Relaxed structures: P-31m CaSb2O6(11-20) on P2/c MgWO4(010)

1 cell of CaSb2O6(11-20) on 2 of MgWO4(010), with [0001] along [001]; the film is strained by +2.4% and −1.7% in the plane and −0.7% along its normal. The learned potential PET-MAD placed the film on the substrate, for up to three pairs of terminations. DFT then relaxed up to 6 Å on each side of the interface, with the rest of the substrate held and the rest of the film rigid, and the same atoms of each slab alone.

The interface (7 Ca, 16 Mg, 106 O, 14 Sb and 16 W atoms), relaxed in r2SCAN+rVV10:
159
Lattice="0.0375 4.9075 0 -9.316 0 0 0 0 53.76" pbc="T T F"
O -5.849 2.796 6.747
O -1.191 2.796 6.747
O -8.081 4.578 6.744
O -3.423 4.578 6.744
Mg -4.655 1.234 7.293
Mg 0.003 1.234 7.293
W -6.967 3.686 7.806
W -2.309 3.686 7.806
O -5.963 0.274 8.326
O -1.305 0.274 8.326
O -8.004 2.193 8.328
O -3.346 2.193 8.328
O -5.944 2.739 9.51
O -1.286 2.739 9.51
O -7.979 4.63 9.506
O -3.321 4.63 9.506
W -6.977 1.23 9.977
W -2.319 1.23 9.977
Mg -4.63 3.682 10.769
Mg 0.028 3.682 10.769
O -5.79 0.475 11.079
O -1.132 0.475 11.079
O -8.17 1.978 11.078
O -3.512 1.978 11.078
O -5.762 2.936 12.438
O -1.104 2.936 12.438
O -8.155 4.426 12.438
O -3.497 4.426 12.438
Mg -4.649 1.227 12.716
Mg 0.009 1.227 12.716
W -6.959 3.681 13.547
W -2.301 3.681 13.547
O -5.971 0.318 13.975
O -1.313 0.318 13.975
O -7.984 2.136 13.975
O -3.326 2.136 13.975
O -5.952 2.771 15.185
O -1.294 2.771 15.185
O -7.966 4.59 15.185
O -3.308 4.59 15.185
W -6.978 1.227 15.613
W -2.32 1.227 15.613
Mg -4.63 3.681 16.445
Mg 0.028 3.681 16.445
O -5.781 0.482 16.722
O -1.123 0.482 16.722
O -8.174 1.972 16.722
O -3.516 1.972 16.722
O -5.762 2.936 18.089
O -1.104 2.936 18.089
O -8.155 4.426 18.089
O -3.497 4.426 18.089
Mg -4.649 1.227 18.367
Mg 0.009 1.227 18.367
W -6.959 3.681 19.199
W -2.301 3.681 19.199
O -5.971 0.318 19.626
O -1.313 0.318 19.626
O -7.984 2.136 19.626
O -3.326 2.136 19.626
O -5.952 2.771 20.837
O -1.294 2.771 20.837
O -7.966 4.59 20.837
O -3.308 4.59 20.837
W -6.978 1.227 21.264
W -2.32 1.227 21.264
Mg -4.63 3.681 22.096
Mg 0.028 3.681 22.096
O -5.781 0.482 22.373
O -1.123 0.482 22.373
O -8.174 1.972 22.373
O -3.516 1.972 22.373
O -8.142 4.421 23.73
O -5.755 2.932 23.764
O -1.122 2.935 23.772
O -3.5 4.429 23.757
Mg -9.297 1.227 24.011
Mg -4.644 1.234 24.054
W -6.962 3.685 24.856
W -2.306 3.7 24.873
O -5.96 0.298 25.303
O -1.327 0.347 25.257
O -7.984 2.136 25.267
O -3.352 2.184 25.36
O -5.979 2.767 26.546
O -1.286 2.82 26.532
O -7.995 4.58 26.451
O -3.288 4.626 26.519
W -7.04 1.227 26.934
W -2.238 1.239 26.939
Mg -4.651 3.758 27.649
Mg -9.225 3.747 27.788
O -1.012 0.511 27.909
O -8.249 1.901 28.02
O -5.916 0.448 28.079
O -3.324 1.823 28.311
O -1.413 3.475 29.5
O -4.357 3.774 29.573
O -8.113 3.885 29.553
Sb -3.032 2.589 30.236
Ca -6.18 0.018 30.397
Sb -9.228 2.679 30.501
O -1.431 1.443 30.952
O -4.346 1.437 31.23
O -7.827 1.508 31.287
O -3.057 3.535 32.024
O -9.063 3.594 32.213
O -6.072 3.579 32.313
Sb -4.494 2.493 32.925
Ca -1.48 0.085 32.984
Sb -7.584 2.486 33.02
O -6.041 1.382 33.606
O -8.976 1.377 33.937
O -3.16 1.385 33.924
O -4.343 3.552 34.609
O -7.764 3.539 34.678
O -1.426 3.553 34.893
Ca -6.102 0.016 35.58
Sb -9.2 2.47 35.579
Sb -2.964 2.471 35.579
O -1.424 1.391 36.267
O -7.807 1.384 36.533
O -4.359 1.388 36.53
O -9.014 3.557 37.234
O -3.148 3.554 37.237
O -6.084 3.553 37.502
Ca -1.444 0.016 38.189
Sb -7.622 2.471 38.188
Sb -4.542 2.47 38.188
O -6.082 1.391 38.876
O -9.017 1.388 39.139
O -3.149 1.384 39.142
O -7.806 3.554 39.846
O -4.356 3.557 39.843
O -1.426 3.553 40.111
Ca -6.102 0.016 40.798
Sb -9.2 2.47 40.797
Sb -2.964 2.471 40.797
O -1.424 1.391 41.485
O -4.359 1.388 41.748
O -7.807 1.384 41.751
O -9.005 3.555 42.45
O -3.153 3.554 42.455
O -6.084 3.561 42.751
Sb -7.629 2.469 43.419
Sb -4.539 2.471 43.417
Ca -1.407 4.823 43.409
O -6.085 1.381 44.102
O -9.047 1.301 44.249
O -3.132 1.296 44.252
O -7.891 3.484 45.114
O -4.281 3.479 45.118
O -1.431 3.387 45.516
Sb -9.191 2.161 46.006
Sb -2.984 2.155 46.009
Ca -6.096 0.17 46.084
O -1.428 1.194 46.765
O -7.83 1.374 47.001
O -4.348 1.368 47.002

The strained slab of P-31m CaSb2O6(11-20) alone (7 Ca, 42 O and 14 Sb atoms), relaxed in r2SCAN+rVV10:
63
Lattice="0.0375 4.9075 0 -9.316 0 0 0 0 30.72" pbc="T T F"
O -7.827 3.567 6.564
O -4.329 3.569 6.564
O -1.422 3.781 6.849
Ca -6.075 4.768 7.468
Sb -9.187 2.79 7.557
Sb -2.973 2.79 7.561
O -1.422 1.553 8.028
O -7.9 1.456 8.439
O -4.263 1.457 8.44
O -9.027 3.642 9.31
O -3.127 3.641 9.315
O -6.083 3.541 9.445
Ca -1.444 0.124 10.139
Sb -7.626 2.459 10.137
Sb -4.54 2.461 10.135
O -6.084 1.359 10.775
O -9.018 1.392 11.098
O -3.158 1.39 11.103
O -7.776 3.528 11.809
O -4.389 3.531 11.806
O -1.43 3.565 12.064
Sb -9.204 2.483 12.749
Sb -2.968 2.484 12.75
Ca -6.106 0.029 12.751
O -1.428 1.403 13.438
O -7.811 1.397 13.703
O -4.363 1.4 13.7
O -9.018 3.569 14.405
O -3.152 3.566 14.408
O -6.088 3.565 14.673
Ca -1.448 0.029 15.36
Sb -7.626 2.484 15.359
Sb -4.546 2.483 15.358
O -6.086 1.403 16.047
O -9.021 1.4 16.31
O -3.153 1.397 16.312
O -7.81 3.566 17.017
O -4.36 3.569 17.014
O -1.43 3.565 17.282
Ca -6.106 0.029 17.969
Sb -9.204 2.483 17.967
Sb -2.968 2.484 17.968
O -1.428 1.403 18.656
O -7.811 1.397 18.921
O -4.363 1.4 18.919
O -9.009 3.567 19.62
O -3.157 3.566 19.626
O -6.088 3.573 19.922
Sb -7.633 2.481 20.589
Sb -4.543 2.483 20.588
Ca -1.411 4.836 20.58
O -6.089 1.393 21.272
O -9.051 1.313 21.419
O -3.136 1.309 21.422
O -7.895 3.496 22.285
O -4.285 3.491 22.289
O -1.434 3.4 22.686
Sb -9.195 2.174 23.176
Sb -2.988 2.167 23.179
Ca -6.1 0.182 23.255
O -1.432 1.206 23.935
O -7.834 1.386 24.172
O -4.352 1.38 24.173
